Relaxed structures: Pm-3m BaSnO3(100) on P4/nmm LaOBr(001)

1 cell of BaSnO3(100) on 1 of LaOBr(001), with [001] along [100]; the film is strained by +0.5% and +0.5% in the plane and −0.1% along its normal. The learned potential PET-MAD placed the film on the substrate, for up to three pairs of terminations. DFT then relaxed up to 6 Å on each side of the interface, with the rest of the substrate held and the rest of the film rigid, and the same atoms of each slab alone.

The interface (5 Ba, 6 Br, 6 La, 21 O and 5 Sn atoms), relaxed in r2SCAN+rVV10:
43
Lattice="4.1433 0 0 0 4.1433 0 0 0 56" pbc="T T F"
Br 2.07 0.003 7.255
La 0.003 2.072 8.843
O 0.007 0.002 10.04
O 2.076 2.072 10.038
La 2.073 0.003 11.241
Br 0 2.072 12.732
Br 2.072 0 14.757
La 0 2.072 16.251
O 0 0 17.445
O 2.072 2.072 17.445
La 2.072 0 18.64
Br 0 2.072 20.133
Br 2.072 0 22.158
La 0 2.073 23.633
O 0 0.002 24.827
O 2.071 2.073 24.827
La 2.071 0.002 26.022
Br 4.142 2.075 27.462
O 4.134 0.014 30.29
O 2.063 2.086 30.29
Sn 4.134 2.085 30.347
Ba 2.063 0.014 32.296
O 4.135 2.086 32.356
O 4.134 0.014 34.396
O 2.063 2.086 34.396
Sn 4.134 2.086 34.406
Ba 2.063 0.014 36.452
O 4.134 2.086 36.452
O 4.134 0.014 38.512
O 2.063 2.086 38.512
Sn 4.134 2.086 38.512
Ba 2.063 0.014 40.572
O 4.134 2.086 40.572
O 4.134 0.014 42.632
O 2.063 2.086 42.632
Sn 4.134 2.086 42.632
Ba 2.06 0.012 44.659
O 4.134 2.087 44.689
O 4.135 0.013 46.732
O 2.062 2.084 46.732
Sn 4.134 2.084 46.754
Ba 2.063 0.012 48.658
O 4.131 2.084 48.789

The strained slab of Pm-3m BaSnO3(100) alone (5 Ba, 15 O and 5 Sn atoms), relaxed in r2SCAN+rVV10:
25
Lattice="4.1433 0 0 0 4.1433 0 0 0 32" pbc="T T F"
O 4.133 0.017 6.772
O 2.061 2.089 6.772
Sn 4.133 2.089 6.782
Ba 2.061 0.017 8.752
O 4.133 2.089 8.796
O 4.133 0.017 10.846
O 2.061 2.089 10.846
Sn 4.133 2.089 10.854
Ba 2.061 0.018 12.902
O 4.133 2.09 12.902
O 4.133 0.018 14.962
O 2.061 2.09 14.962
Sn 4.133 2.09 14.962
Ba 2.061 0.018 17.022
O 4.133 2.09 17.022
O 4.133 0.018 19.082
O 2.061 2.09 19.082
Sn 4.133 2.09 19.082
Ba 2.058 0.016 21.109
O 4.132 2.09 21.14
O 4.133 0.016 23.182
O 2.06 2.087 23.183
Sn 4.132 2.088 23.205
Ba 2.061 0.016 25.108
O 4.129 2.087 25.239

The interface (5 Ba, 6 Br, 6 La, 21 O and 5 Sn atoms), relaxed in r2SCAN+rVV10:
43
Lattice="4.1433 0 0 0 4.1433 0 0 0 56" pbc="T T F"
Br 2.07 0.003 7.015
La 0.003 2.072 8.603
O 0.007 0.002 9.8
O 2.076 2.072 9.798
La 2.073 0.003 11.001
Br 0 2.072 12.492
Br 2.072 0 14.518
La 0 2.072 16.011
O 0 0 17.206
O 2.072 2.072 17.206
La 2.072 0 18.4
Br 0 2.072 19.893
Br 2.072 0 21.919
La 4.142 2.074 23.411
O 4.142 0.002 24.601
O 2.071 2.074 24.601
La 2.071 0.002 25.798
Br 4.142 2.074 27.306
O 2.003 0.13 30.527
Ba 4.072 2.206 30.7
Sn 2.002 0.133 32.566
O 4.073 0.134 32.602
O 2.001 2.204 32.602
O 2.002 0.133 34.636
Ba 4.073 2.205 34.664
Sn 2.002 0.133 36.69
O 4.073 0.133 36.69
O 2.002 2.205 36.69
O 2.002 0.133 38.75
Ba 4.073 2.205 38.75
Sn 2.002 0.133 40.81
O 4.073 0.133 40.81
O 2.002 2.205 40.81
O 2.002 0.133 42.87
Ba 4.073 2.205 42.87
Sn 2.003 0.132 44.919
O 4.074 0.132 44.925
O 2.004 2.205 44.923
O 2.002 0.132 46.974
Ba 4.072 2.201 47.028
Sn 2 0.131 48.995
O 4.072 0.13 49.007
O 2.005 2.202 49.008

The strained slab of Pm-3m BaSnO3(100) alone (5 Ba, 15 O and 5 Sn atoms), relaxed in r2SCAN+rVV10:
25
Lattice="4.1433 0 0 0 4.1433 0 0 0 32" pbc="T T F"
O 1.998 0.139 6.764
Ba 4.07 2.21 6.903
Sn 1.998 0.139 8.794
O 4.07 0.139 8.825
O 1.998 2.211 8.825
O 1.998 0.14 10.867
Ba 4.07 2.211 10.889
Sn 1.999 0.14 12.919
O 4.07 0.14 12.919
O 1.999 2.212 12.919
O 1.999 0.14 14.979
Ba 4.07 2.212 14.979
Sn 1.999 0.14 17.04
O 4.07 0.14 17.04
O 1.999 2.212 17.04
O 1.999 0.14 19.099
Ba 4.07 2.212 19.099
Sn 2 0.139 21.148
O 4.071 0.139 21.154
O 2.001 2.212 21.153
O 1.999 0.139 23.204
Ba 4.069 2.208 23.258
Sn 1.997 0.138 25.225
O 4.069 0.137 25.237
O 2.002 2.209 25.238
